Relaxed structures from a DFT study of the etch step (*Si)2(*SiH)SiF + HF(g) + NH3(g) → (*Si)(*SiH)SiF2 + *SiH + NH3(g) (HF breaking the Si-Si back bond, with NH3 as the proton's relay) on Si(100)-(2×1), with one H on each dimer atom

They can include metastable forms and reference structures, such as a clean host or a free molecule. Learned potentials proposed many of the starting structures, and made any amorphous part.

A slab (F2H27NSi56), relaxed in r2SCAN+rVV10 with the first 32 atoms held:
86
Lattice="10.8715 0 0 0 10.8715 0 0 0 27.5" pbc="T T F"
H 0.806 0.806 6.005
H 6.239 0.804 6
H 1.912 1.912 6.005
H 7.35 1.914 6
H 3.524 3.524 6.005
H 8.957 3.522 6
H 4.63 4.63 6.005
H 10.068 4.632 6
H 0.804 6.239 6
H 6.242 6.242 6.005
H 7.348 7.348 6.005
H 1.914 7.35 6
H 3.522 8.957 6
H 8.959 8.959 6.005
H 4.632 10.068 6
H 10.066 10.066 6.005
Si 0 0 6.928
Si 5.436 0 6.928
Si 2.718 2.718 6.928
Si 8.154 2.718 6.928
Si 0 5.436 6.928
Si 5.436 5.436 6.928
Si 2.718 8.154 6.928
Si 8.154 8.154 6.928
Si 4.077 1.359 8.287
Si 9.513 1.359 8.287
Si 1.359 4.077 8.287
Si 6.795 4.077 8.287
Si 4.077 6.795 8.287
Si 9.513 6.795 8.287
Si 1.359 9.513 8.287
Si 6.795 9.513 8.287
Si 8.131 0.022 9.643
Si 5.46 2.694 9.643
Si 10.85 2.741 9.642
Si 8.173 5.415 9.644
Si 2.696 5.459 9.643
Si 0.024 8.131 9.643
Si 5.412 8.176 9.643
Si 2.741 10.85 9.644
Si 1.357 1.359 10.92
Si 4.08 4.078 10.917
Si 6.787 6.792 10.923
Si 9.514 9.514 10.918
Si 6.793 1.354 11.083
Si 9.513 4.079 11.077
Si 1.367 6.802 11.082
Si 4.072 9.508 11.082
Si 2.726 2.716 12.232
Si 5.424 5.437 12.248
Si 8.152 8.153 12.229
Si 0.008 10.863 12.238
Si 8.159 2.715 12.476
Si 0.002 5.443 12.471
Si 2.719 8.158 12.496
Si 5.433 10.861 12.482
Si 9.591 1.283 13.716
Si 4 1.422 13.724
Si 1.426 4.004 13.712
Si 6.73 4.147 13.716
Si 9.441 6.872 13.716
Si 6.868 9.429 13.725
Si 1.291 9.591 13.744
Si 4.15 6.735 13.753
Si 0.507 2.215 14.933
Si 4.95 3.203 14.927
Si 3.243 4.902 14.909
Si 7.659 5.936 14.933
Si 10.359 8.668 14.935
Si 8.656 10.367 14.934
Si 2.206 0.515 14.954
Si 5.959 7.636 14.957
F 2.831 8.274 15.853
H 0.122 2.605 16.324
H 5.299 2.852 16.338
H 8.048 5.554 16.326
H 10.7 8.287 16.34
H 8.281 10.743 16.331
H 2.573 0.183 16.361
H 5.627 8.005 16.363
F 2.832 5.224 16.455
H 2.552 8.001 16.791
H 2.181 6.496 18.017
N 2.142 7.504 18.115
H 1.195 7.769 18.355
H 2.753 7.779 18.873

A slab (F2H27NSi56), relaxed in r2SCAN+rVV10 with the first 32 atoms held:
86
Lattice="10.8715 0 0 0 10.8715 0 0 0 27.5" pbc="T T F"
H 0.806 0.806 6.005
H 6.239 0.804 6
H 1.912 1.912 6.005
H 7.35 1.914 6
H 3.524 3.524 6.005
H 8.957 3.522 6
H 4.63 4.63 6.005
H 10.068 4.632 6
H 0.804 6.239 6
H 6.242 6.242 6.005
H 7.348 7.348 6.005
H 1.914 7.35 6
H 3.522 8.957 6
H 8.959 8.959 6.005
H 4.632 10.068 6
H 10.066 10.066 6.005
Si 0 0 6.928
Si 5.436 0 6.928
Si 2.718 2.718 6.928
Si 8.154 2.718 6.928
Si 0 5.436 6.928
Si 5.436 5.436 6.928
Si 2.718 8.154 6.928
Si 8.154 8.154 6.928
Si 4.077 1.359 8.287
Si 9.513 1.359 8.287
Si 1.359 4.077 8.287
Si 6.795 4.077 8.287
Si 4.077 6.795 8.287
Si 9.513 6.795 8.287
Si 1.359 9.513 8.287
Si 6.795 9.513 8.287
Si 8.132 0.021 9.642
Si 5.459 2.695 9.643
Si 10.85 2.744 9.641
Si 8.176 5.415 9.643
Si 2.694 5.46 9.647
Si 0.025 8.129 9.647
Si 5.409 8.175 9.642
Si 2.739 10.847 9.642
Si 1.359 1.361 10.915
Si 4.078 4.077 10.919
Si 6.789 6.793 10.918
Si 9.513 9.512 10.919
Si 6.795 1.357 11.078
Si 9.526 4.092 11.079
Si 1.361 6.795 11.093
Si 4.061 9.497 11.081
Si 0.005 0.001 12.233
Si 2.724 2.712 12.234
Si 5.433 5.435 12.242
Si 8.148 8.153 12.231
Si 8.169 2.727 12.459
Si 0.006 5.444 12.502
Si 2.71 8.147 12.509
Si 5.426 10.856 12.461
Si 9.584 1.295 13.705
Si 4.01 1.413 13.708
Si 1.451 4.003 13.732
Si 6.738 4.141 13.705
Si 9.44 6.894 13.734
Si 6.856 9.439 13.709
Si 1.268 9.588 13.739
Si 4.148 6.708 13.751
Si 2.22 0.501 14.94
Si 0.516 2.2 14.924
Si 4.974 3.179 14.914
Si 3.273 4.878 14.948
Si 7.641 5.946 14.921
Si 5.943 7.651 14.945
Si 8.628 10.396 14.917
Si 10.328 8.706 14.955
F 1.436 6.793 15.332
H 0.903 6.305 16.101
H 2.592 0.137 16.341
H 0.13 2.569 16.326
H 5.352 2.801 16.31
H 8.012 5.561 16.325
H 5.586 8.026 16.345
H 8.235 10.792 16.304
H 10.6 8.424 16.394
F 3 5.07 16.538
H 10.078 5.542 16.904
N 0.2 5.621 17.1
H 0.586 4.688 17.194
H 0.311 6.099 17.986

A slab (F2H27NSi56), relaxed in r2SCAN+rVV10 with the first 32 atoms held:
86
Lattice="10.8715 0 0 0 10.8715 0 0 0 27.5" pbc="T T F"
H 0.806 0.806 6.005
H 6.239 0.804 6
H 1.912 1.912 6.005
H 7.35 1.914 6
H 3.524 3.524 6.005
H 8.957 3.522 6
H 4.63 4.63 6.005
H 10.068 4.632 6
H 0.804 6.239 6
H 6.242 6.242 6.005
H 7.348 7.348 6.005
H 1.914 7.35 6
H 3.522 8.957 6
H 8.959 8.959 6.005
H 4.632 10.068 6
H 10.066 10.066 6.005
Si 0 0 6.928
Si 5.436 0 6.928
Si 2.718 2.718 6.928
Si 8.154 2.718 6.928
Si 0 5.436 6.928
Si 5.436 5.436 6.928
Si 2.718 8.154 6.928
Si 8.154 8.154 6.928
Si 4.077 1.359 8.287
Si 9.513 1.359 8.287
Si 1.359 4.077 8.287
Si 6.795 4.077 8.287
Si 4.077 6.795 8.287
Si 9.513 6.795 8.287
Si 1.359 9.513 8.287
Si 6.795 9.513 8.287
Si 8.133 0.021 9.643
Si 5.458 2.694 9.643
Si 10.851 2.742 9.644
Si 8.179 5.413 9.642
Si 2.693 5.458 9.644
Si 0.023 8.129 9.644
Si 5.411 8.176 9.642
Si 2.737 10.855 9.644
Si 1.361 1.368 10.927
Si 4.07 4.071 10.917
Si 6.798 6.797 10.914
Si 9.514 9.51 10.92
Si 6.797 1.358 11.08
Si 9.523 4.086 11.082
Si 1.353 6.788 11.086
Si 4.068 9.51 11.076
Si 5.441 5.427 12.219
Si 8.158 8.148 12.238
Si 0.008 10.865 12.233
Si 2.709 2.735 12.257
Si 8.169 2.719 12.469
Si -0.001 5.44 12.506
Si 2.705 8.155 12.479
Si 5.431 10.865 12.47
Si 9.594 1.285 13.713
Si 3.998 1.417 13.714
Si 6.735 4.147 13.705
Si 4.158 6.728 13.699
Si 9.438 6.875 13.747
Si 6.862 9.437 13.711
Si 1.278 9.582 13.738
Si 1.413 4.01 13.778
Si 4.971 3.184 14.918
Si 3.289 4.893 14.881
Si 7.629 5.948 14.931
Si 5.935 7.65 14.935
Si 10.338 8.69 14.95
Si 8.639 10.384 14.926
Si 2.221 0.488 14.952
Si 0.514 2.182 14.955
H 2.605 0.119 16.345
H 5.321 2.852 16.331
H 7.959 5.564 16.338
H 5.551 8.018 16.329
H 8.259 10.767 16.318
H 0.119 2.512 16.356
H 10.668 8.374 16.367
F 3.025 5.34 16.453
N 0.169 5.451 16.453
H 2.761 6.983 16.641
F 2.482 7.874 16.562
H 10.066 5.368 16.72
H 0.468 6.38 16.732
H 0.688 4.792 17.021

A slab (F2H27NSi56), relaxed in r2SCAN+rVV10 with the first 32 atoms held:
86
Lattice="10.8715 0 0 0 10.8715 0 0 0 27.5" pbc="T T F"
H 0.806 0.806 6.005
H 6.239 0.804 6
H 1.912 1.912 6.005
H 7.35 1.914 6
H 3.524 3.524 6.005
H 8.957 3.522 6
H 4.63 4.63 6.005
H 10.068 4.632 6
H 0.804 6.239 6
H 6.242 6.242 6.005
H 7.348 7.348 6.005
H 1.914 7.35 6
H 3.522 8.957 6
H 8.959 8.959 6.005
H 4.632 10.068 6
H 10.066 10.066 6.005
Si 0 0 6.928
Si 5.436 0 6.928
Si 2.718 2.718 6.928
Si 8.154 2.718 6.928
Si 0 5.436 6.928
Si 5.436 5.436 6.928
Si 2.718 8.154 6.928
Si 8.154 8.154 6.928
Si 4.077 1.359 8.287
Si 9.513 1.359 8.287
Si 1.359 4.077 8.287
Si 6.795 4.077 8.287
Si 4.077 6.795 8.287
Si 9.513 6.795 8.287
Si 1.359 9.513 8.287
Si 6.795 9.513 8.287
Si 8.132 0.023 9.643
Si 5.46 2.694 9.643
Si 10.849 2.742 9.643
Si 8.175 5.413 9.644
Si 2.695 5.458 9.643
Si 0.023 8.13 9.643
Si 5.413 8.175 9.642
Si 2.739 10.852 9.644
Si 1.362 1.367 10.922
Si 4.076 4.074 10.917
Si 6.795 6.797 10.92
Si 9.511 9.511 10.918
Si 6.799 1.36 11.083
Si 9.517 4.082 11.082
Si 1.351 6.786 11.083
Si 4.075 9.512 11.077
Si 0 0.001 12.229
Si 2.717 2.729 12.247
Si 5.437 5.428 12.232
Si 8.162 8.146 12.238
Si 8.164 2.72 12.482
Si 10.867 5.434 12.496
Si 2.711 8.152 12.471
Si 5.439 10.867 12.475
Si 9.596 1.285 13.725
Si 4.006 1.423 13.714
Si 6.731 4.153 13.724
Si 4.149 6.727 13.713
Si 9.434 6.862 13.744
Si 6.87 9.435 13.715
Si 1.281 9.584 13.717
Si 1.418 4.002 13.752
Si 2.218 0.494 14.932
Si 4.95 3.203 14.926
Si 3.252 4.909 14.909
Si 5.938 7.648 14.933
Si 10.357 8.666 14.934
Si 8.658 10.369 14.933
Si 0.518 2.195 14.957
Si 7.638 5.947 14.954
F 10.746 5.313 15.856
H 2.602 0.107 16.325
H 5.3 2.854 16.338
H 5.548 8.032 16.325
H 10.735 8.326 16.341
H 8.282 10.744 16.331
H 0.151 2.527 16.363
H 7.971 5.58 16.36
F 2.932 5.315 16.457
H 0.15 5.581 16.795
H 1.661 5.875 18.041
N 0.656 5.989 18.12
H 0.459 6.963 18.312
H 0.325 5.435 18.9

A slab (F2H24Si56), relaxed in r2SCAN+rVV10 with the first 32 atoms held:
82
Lattice="10.8715 0 0 0 10.8715 0 0 0 27.5" pbc="T T F"
H 0.806 0.806 6.005
H 6.239 0.804 6
H 1.912 1.912 6.005
H 7.35 1.914 6
H 3.524 3.524 6.005
H 8.957 3.522 6
H 4.63 4.63 6.005
H 10.068 4.632 6
H 0.804 6.239 6
H 6.242 6.242 6.005
H 7.348 7.348 6.005
H 1.914 7.35 6
H 3.522 8.957 6
H 8.959 8.959 6.005
H 4.632 10.068 6
H 10.066 10.066 6.005
Si 0 0 6.928
Si 5.436 0 6.928
Si 2.718 2.718 6.928
Si 8.154 2.718 6.928
Si 0 5.436 6.928
Si 5.436 5.436 6.928
Si 2.718 8.154 6.928
Si 8.154 8.154 6.928
Si 4.077 1.359 8.287
Si 9.513 1.359 8.287
Si 1.359 4.077 8.287
Si 6.795 4.077 8.287
Si 4.077 6.795 8.287
Si 9.513 6.795 8.287
Si 1.359 9.513 8.287
Si 6.795 9.513 8.287
Si 2.728 0.007 9.635
Si 8.127 0.023 9.642
Si 5.448 2.695 9.646
Si 8.196 5.404 9.65
Si 2.692 5.455 9.645
Si 0.023 8.118 9.642
Si 5.418 8.172 9.635
Si 10.854 2.742 9.654
Si 4.054 4.064 10.929
Si 6.803 6.784 10.908
Si 9.508 9.5 10.902
Si 1.365 1.382 10.952
Si 4.082 9.547 11.029
Si 6.789 1.363 11.08
Si 9.542 4.08 11.115
Si 1.359 6.783 11.091
Si 5.432 5.421 12.209
Si 8.159 8.137 12.228
Si 10.857 10.861 12.212
Si 2.725 2.73 12.313
Si 2.711 8.221 12.402
Si 8.141 2.723 12.48
Si 5.436 10.854 12.469
Si 0.041 5.426 12.559
Si 4.189 6.836 13.583
Si 9.536 1.235 13.688
Si 4.006 1.379 13.748
Si 6.699 4.159 13.724
Si 9.427 6.861 13.739
Si 6.861 9.41 13.711
Si 1.266 9.579 13.7
Si 1.421 3.939 13.874
H 3.255 5.919 14.293
Si 0.415 2.106 14.947
Si 5.92 7.646 14.945
Si 10.358 8.654 14.94
Si 8.636 10.337 14.932
Si 2.181 0.463 14.953
Si 5.065 3.061 15.01
Si 7.624 5.944 14.953
Si 3.051 4.179 15.632
H 2.545 0.056 16.339
H 10.856 2.443 16.332
H 5.638 2.528 16.282
H 7.991 5.561 16.347
H 5.5 8.037 16.32
H 10.75 8.29 16.333
H 8.261 10.737 16.32
F 3.143 5.511 16.512
F 2.548 3.134 16.755
